Relaxed structures: Ag(111) on LaGaO3(120) (orthorhombic perovskite structure)

The metal film is strained to fit the substrate, and the learned potential PET-MAD placed it. DFT then relaxed the substrate's upper half and the film's two nearest planes, with the rest of the film rigid.

The substrate's slab alone (24 Ga, 24 La and 72 O atoms), relaxed in r2SCAN+rVV10:
120
Lattice="0 5.5075 0 -26.8562 0 0 0 0 29.8259" pbc="T T F"
O -25.928 0.548 5.5
O -12.5 0.548 5.5
O -19.16 4.667 5.713
O -5.732 4.667 5.713
La -14.475 5.444 6.385
La -1.047 5.444 6.385
La -21.118 0.042 6.486
La -7.69 0.042 6.486
Ga -24.58 5.505 6.522
Ga -11.152 5.505 6.522
Ga -17.849 0.019 6.577
Ga -4.421 0.019 6.577
O -16.624 1.364 6.61
O -3.196 1.364 6.61
O -21.003 2.325 6.558
O -7.574 2.325 6.558
O -14.298 3.146 6.55
O -0.87 3.146 6.55
O -23.242 4.277 6.776
O -9.814 4.277 6.776
O -23.746 1.453 7.332
O -10.318 1.453 7.332
O -16.861 4.195 7.437
O -3.433 4.195 7.437
Ga -15.676 2.703 7.809
Ga -2.248 2.703 7.809
Ga -22.384 2.759 7.796
Ga -8.956 2.759 7.796
La -25.826 2.671 7.899
La -12.398 2.671 7.899
La -19.018 2.873 7.903
La -5.59 2.873 7.903
O -19.017 0.497 8.012
O -5.589 0.497 8.012
O -25.711 5.054 8.016
O -12.283 5.054 8.016
O -14.479 1.226 8.467
O -1.051 1.226 8.467
O -21.051 4.105 8.588
O -7.623 4.105 8.588
O -21.542 1.268 8.983
O -8.114 1.268 8.983
O -14.656 4.042 9.093
O -1.228 4.042 9.093
O -16.822 2.343 9.405
O -3.394 2.343 9.405
O -23.492 3.145 9.445
O -10.064 3.145 9.445
La -23.523 0.018 9.54
La -10.095 0.018 9.54
Ga -20.152 0.019 9.611
Ga -6.723 0.019 9.611
La -16.686 5.47 9.649
Ga -13.446 5.489 9.59
La -3.258 5.47 9.649
Ga -0.018 5.489 9.59
O -25.68 1.498 10.022
O -12.252 1.498 10.022
O -18.765 4.251 10.165
O -5.337 4.251 10.165
O -19.271 1.476 10.592
O -5.842 1.476 10.592
O -25.804 4.233 10.675
O -12.375 4.234 10.675
La -21.365 2.717 11.012
La -7.938 2.717 11.012
Ga -24.61 2.721 11.069
Ga -11.182 2.721 11.068
Ga -17.895 2.786 11.058
La -14.531 2.769 11.102
Ga -4.466 2.787 11.058
La -1.103 2.768 11.1
O -14.562 0.391 11.201
O -1.133 0.391 11.203
O -21.241 5.092 11.24
O -7.811 5.092 11.24
O -23.382 1.289 11.552
O -9.953 1.288 11.552
O -16.521 4.048 11.648
O -3.094 4.05 11.646
O -16.96 1.385 12.096
O -3.53 1.387 12.097
O -23.571 3.97 12.207
O -10.141 3.97 12.205
O -25.771 2.242 12.639
O -12.341 2.244 12.637
O -19.013 3.272 12.66
O -5.583 3.274 12.661
La -19.015 0.13 12.769
La -5.587 0.131 12.771
La -25.657 5.378 12.823
La -12.226 5.379 12.821
Ga -22.369 5.468 12.84
Ga -8.939 5.468 12.84
Ga -15.662 0.008 12.854
Ga -2.234 0.007 12.855
O -21.177 1.451 13.216
O -7.748 1.452 13.215
O -14.351 4.157 13.289
O -0.928 4.152 13.287
O -14.768 1.479 13.954
O -1.339 1.474 13.962
O -21.419 4.119 14.045
O -7.99 4.12 14.044
O -23.722 0.423 14.114
O -10.292 0.421 14.115
Ga -13.457 2.744 14.107
Ga -0.029 2.742 14.106
Ga -20.184 2.781 14.079
Ga -6.755 2.782 14.077
O -17.034 5.08 14.101
O -3.606 5.08 14.102
La -16.904 2.799 14.183
La -3.475 2.798 14.184
La -23.545 2.707 14.27
La -10.116 2.707 14.269
O -18.88 1.925 14.954
O -5.451 1.923 14.952
O -25.541 3.51 15.007
O -12.108 3.505 15.009

The substrate's slab alone (24 Ga, 24 La and 72 O atoms), relaxed in r2SCAN+rVV10:
120
Lattice="0 5.5075 0 -26.8562 0 0 0 0 29.8259" pbc="T T F"
O -25.928 0.548 5.5
O -12.5 0.548 5.5
O -19.16 4.667 5.713
O -5.732 4.667 5.713
La -14.475 5.444 6.385
La -1.047 5.444 6.385
La -21.118 0.042 6.486
La -7.69 0.042 6.486
Ga -24.58 5.505 6.522
Ga -11.152 5.505 6.522
Ga -17.849 0.019 6.577
Ga -4.421 0.019 6.577
O -16.624 1.364 6.61
O -3.196 1.364 6.61
O -21.003 2.325 6.558
O -7.574 2.325 6.558
O -14.298 3.146 6.55
O -0.87 3.146 6.55
O -23.242 4.277 6.776
O -9.814 4.277 6.776
O -23.746 1.453 7.332
O -10.318 1.453 7.332
O -16.861 4.195 7.437
O -3.433 4.195 7.437
Ga -15.676 2.703 7.809
Ga -2.248 2.703 7.809
Ga -22.384 2.759 7.796
Ga -8.956 2.759 7.796
La -25.826 2.671 7.899
La -12.398 2.671 7.899
La -19.018 2.873 7.903
La -5.59 2.873 7.903
O -19.017 0.497 8.012
O -5.589 0.497 8.012
O -25.711 5.054 8.016
O -12.283 5.054 8.016
O -14.479 1.226 8.467
O -1.051 1.226 8.467
O -21.051 4.105 8.588
O -7.623 4.105 8.588
O -21.542 1.268 8.983
O -8.114 1.268 8.983
O -14.656 4.042 9.093
O -1.228 4.042 9.093
O -16.822 2.343 9.405
O -3.394 2.343 9.405
O -23.492 3.145 9.445
O -10.064 3.145 9.445
La -23.523 0.018 9.54
La -10.095 0.018 9.54
Ga -20.152 0.019 9.611
Ga -6.723 0.019 9.611
La -16.686 5.47 9.649
Ga -13.446 5.489 9.59
La -3.258 5.47 9.649
Ga -0.018 5.489 9.59
O -25.68 1.498 10.022
O -12.252 1.498 10.022
O -18.765 4.251 10.165
O -5.337 4.251 10.165
O -19.278 1.474 10.592
O -5.85 1.474 10.592
O -25.799 4.236 10.662
O -12.371 4.236 10.662
La -21.37 2.717 11.014
La -7.942 2.717 11.014
Ga -24.608 2.726 11.066
Ga -11.18 2.726 11.066
Ga -17.897 2.783 11.055
La -14.527 2.77 11.113
Ga -4.469 2.783 11.055
La -1.099 2.77 11.113
O -14.555 0.389 11.202
O -1.127 0.389 11.202
O -21.239 5.094 11.242
O -7.811 5.094 11.242
O -23.395 1.281 11.554
O -9.967 1.281 11.554
O -16.512 4.038 11.657
O -3.084 4.038 11.657
O -16.972 1.373 12.084
O -3.544 1.373 12.084
O -23.564 3.965 12.197
O -10.136 3.965 12.197
O -25.764 2.276 12.643
O -12.336 2.276 12.643
O -19.021 3.27 12.656
O -5.593 3.27 12.656
La -19.027 0.132 12.769
La -5.599 0.132 12.769
La -25.654 5.406 12.781
La -12.226 5.406 12.781
Ga -22.373 5.458 12.843
Ga -8.945 5.458 12.843
Ga -15.663 0.007 12.856
Ga -2.235 0.007 12.856
O -21.196 1.454 13.217
O -7.768 1.454 13.217
O -14.319 4.181 13.308
O -0.891 4.181 13.308
O -14.79 1.499 13.905
O -1.361 1.499 13.905
O -21.417 4.127 14.05
O -7.989 4.127 14.05
O -23.744 0.395 14.108
O -10.316 0.395 14.108
Ga -13.464 2.743 14.129
Ga -0.036 2.743 14.129
Ga -20.194 2.779 14.077
Ga -6.765 2.779 14.077
O -17.036 5.076 14.101
O -3.608 5.076 14.101
La -16.918 2.796 14.175
La -3.49 2.796 14.175
La -23.564 2.695 14.271
La -10.136 2.695 14.271
O -18.886 1.9 14.931
O -5.458 1.9 14.931
O -25.545 3.356 15.124
O -12.117 3.356 15.123

The strained film alone (88 Ag atoms), relaxed in r2SCAN+rVV10:
88
Lattice="0 5.5075 0 -26.8562 0 0 0 0 29.8259" pbc="T T F"
Ag -0.666 0.003 17.2
Ag -5.549 0.254 17.2
Ag -10.432 0.504 17.2
Ag -15.315 0.754 17.2
Ag -20.198 1.005 17.2
Ag -25.081 1.255 17.2
Ag -3.107 1.505 17.2
Ag -7.99 1.756 17.2
Ag -12.873 2.006 17.2
Ag -17.756 2.257 17.2
Ag -22.639 2.507 17.2
Ag -0.666 2.757 17.2
Ag -5.549 3.008 17.2
Ag -10.432 3.258 17.2
Ag -15.315 3.508 17.2
Ag -20.198 3.759 17.2
Ag -25.081 4.009 17.2
Ag -3.107 4.259 17.2
Ag -7.99 4.51 17.2
Ag -12.873 4.76 17.2
Ag -17.756 5.01 17.2
Ag -22.639 5.261 17.2
Ag -3.952 0.114 19.631
Ag -8.835 0.364 19.631
Ag -13.718 0.614 19.631
Ag -18.601 0.865 19.631
Ag -23.483 1.115 19.631
Ag -1.51 1.365 19.631
Ag -6.393 1.616 19.631
Ag -11.276 1.866 19.631
Ag -16.159 2.116 19.631
Ag -21.042 2.367 19.631
Ag -25.925 2.617 19.631
Ag -3.952 2.867 19.631
Ag -8.835 3.118 19.631
Ag -13.718 3.368 19.631
Ag -18.601 3.618 19.631
Ag -23.483 3.869 19.631
Ag -1.51 4.119 19.631
Ag -6.393 4.369 19.631
Ag -11.276 4.62 19.631
Ag -16.159 4.87 19.631
Ag -21.042 5.12 19.631
Ag -25.925 5.371 19.631
Ag -7.217 0.248 22.041
Ag -12.1 0.498 22.041
Ag -16.983 0.748 22.041
Ag -21.866 0.999 22.041
Ag -26.749 1.249 22.041
Ag -4.776 1.5 22.041
Ag -9.659 1.75 22.041
Ag -14.542 2 22.041
Ag -19.425 2.251 22.041
Ag -24.308 2.501 22.041
Ag -2.334 2.751 22.041
Ag -7.217 3.002 22.041
Ag -12.1 3.252 22.041
Ag -16.983 3.502 22.041
Ag -21.866 3.753 22.041
Ag -26.749 4.003 22.041
Ag -4.776 4.253 22.041
Ag -9.659 4.504 22.041
Ag -14.542 4.754 22.041
Ag -19.425 5.004 22.041
Ag -24.308 5.255 22.041
Ag -2.334 5.505 22.041
Ag -5.589 0.164 24.394
Ag -10.472 0.415 24.394
Ag -15.355 0.665 24.394
Ag -20.238 0.915 24.394
Ag -25.121 1.166 24.394
Ag -3.148 1.416 24.394
Ag -8.031 1.666 24.394
Ag -12.914 1.917 24.394
Ag -17.797 2.167 24.394
Ag -22.68 2.417 24.394
Ag -0.707 2.668 24.394
Ag -5.589 2.918 24.394
Ag -10.472 3.168 24.394
Ag -15.355 3.419 24.394
Ag -20.238 3.669 24.394
Ag -25.121 3.919 24.394
Ag -3.148 4.17 24.394
Ag -8.031 4.42 24.394
Ag -12.914 4.67 24.394
Ag -17.797 4.921 24.394
Ag -22.68 5.171 24.394
Ag -0.707 5.421 24.394
